Relaxed crystal structures

Ca2Ag5Zn5 (Pmmm), relaxed in r2SCAN+rVV10:
{"group": "Pmmm", "cell": {"a": 4.467, "b": 5.271, "c": 9.419}, "sites": [["Ca", "1a", 0, 0, 0], ["Ca", "1g", 0, 0.5, 0.5], ["Ag", "1d", 0.5, 0, 0.5], ["Ag", "2q", 0, 0, 0.3203], ["Ag", "2r", 0, 0.5, 0.167], ["Zn", "1f", 0.5, 0.5, 0], ["Zn", "4v", 0.5, 0.2505, 0.2452]]}

Ca2Ag5Zn5 (Cmmm), relaxed in r2SCAN+rVV10:
{"group": "Cmmm", "cell": {"a": 5.64, "b": 9.435, "c": 8.466}, "sites": [["Ca", "4k", 0, 0, 0.2477], ["Zn", "8n", 0, 0.3396, 0.2469], ["Zn", "2b", 0.5, 0, 0], ["Ag", "4e", 0.25, 0.25, 0], ["Ag", "2c", 0.5, 0, 0.5], ["Ag", "4f", 0.25, 0.25, 0.5]]}

Sr2AgZn7 (P-4m2), relaxed in r2SCAN+rVV10:
{"group": "P-4m2", "cell": {"a": 4.365, "c": 10.551}, "sites": [["Sr", "2g", 0, 0.5, 0.2536], ["Ag", "1a", 0, 0, 0], ["Zn", "1b", 0.5, 0.5, 0], ["Zn", "1c", 0.5, 0.5, 0.5], ["Zn", "1d", 0, 0, 0.5], ["Zn", "2g", 0, 0.5, 0.6241], ["Zn", "2g", 0, 0.5, 0.8652]]}

Sr2AgZn7 (P-4m2), relaxed in r2SCAN:
{"group": "P-4m2", "cell": {"a": 4.39, "c": 10.597}, "sites": [["Sr", "2g", 0, 0.5, 0.2539], ["Ag", "1a", 0, 0, 0], ["Zn", "1b", 0.5, 0.5, 0], ["Zn", "1c", 0.5, 0.5, 0.5], ["Zn", "1d", 0, 0, 0.5], ["Zn", "2g", 0, 0.5, 0.6243], ["Zn", "2g", 0, 0.5, 0.8659]]}

Th2AgZnSi2 (Pmm2), relaxed in r2SCAN+rVV10:
{"group": "Pmm2", "cell": {"a": 4.181, "b": 4.228, "c": 7.336}, "sites": [["Th", "1a", 0, 0, 0], ["Th", "1b", 0, 0.5, 0.4886], ["Ag", "1c", 0.5, 0, 0.6604], ["Zn", "1d", 0.5, 0.5, 0.1607], ["Si", "1c", 0.5, 0, 0.322], ["Si", "1d", 0.5, 0.5, 0.8343]]}

Th2AgZn3 (Pmm2), relaxed in r2SCAN+rVV10:
{"group": "Pmm2", "cell": {"a": 3.516, "b": 4.597, "c": 7.99}, "sites": [["Th", "1a", 0, 0, 0], ["Th", "1b", 0, 0.5, 0.4919], ["Ag", "1c", 0.5, 0, 0.6627], ["Zn", "1d", 0.5, 0.5, 0.1626], ["Zn", "1c", 0.5, 0, 0.3241], ["Zn", "1d", 0.5, 0.5, 0.8345]]}

Y3Ag2Zn9 (Immm), relaxed in r2SCAN+rVV10:
{"group": "Immm", "cell": {"a": 4.355, "b": 8.703, "c": 13.077}, "sites": [["Y", "2a", 0, 0, 0], ["Y", "4i", 0, 0, 0.295], ["Ag", "4h", 0, 0.1858, 0.5], ["Zn", "2d", 0.5, 0, 0.5], ["Zn", "8l", 0, 0.2818, 0.1369], ["Zn", "8l", 0, 0.3596, 0.3358]]}

Sr2AgZn7 (Amm2), relaxed in r2SCAN+rVV10:
{"group": "Amm2", "cell": {"a": 6.219, "b": 6.299, "c": 10.265}, "sites": [["Sr", "2a", 0, 0, 0.265], ["Sr", "2b", 0.5, 0, 0.738], ["Ag", "2a", 0, 0, 0.6048], ["Zn", "2a", 0, 0, 0.8637], ["Zn", "2b", 0.5, 0, 0.3982], ["Zn", "2b", 0.5, 0, 0.1553], ["Zn", "8f", 0.2631, 0.2132, 0.0009]]}

Th2AgZnSi2 (P-6m2), relaxed in r2SCAN+rVV10:
{"group": "P-6m2", "cell": {"a": 4.226, "c": 8.378}, "sites": [["Th", "2g", 0, 0, 0.251], ["Ag", "1c", "1/3", "2/3", 0], ["Si", "1e", "2/3", "1/3", 0], ["Zn", "1f", "2/3", "1/3", 0.5], ["Si", "1d", "1/3", "2/3", 0.5]]}
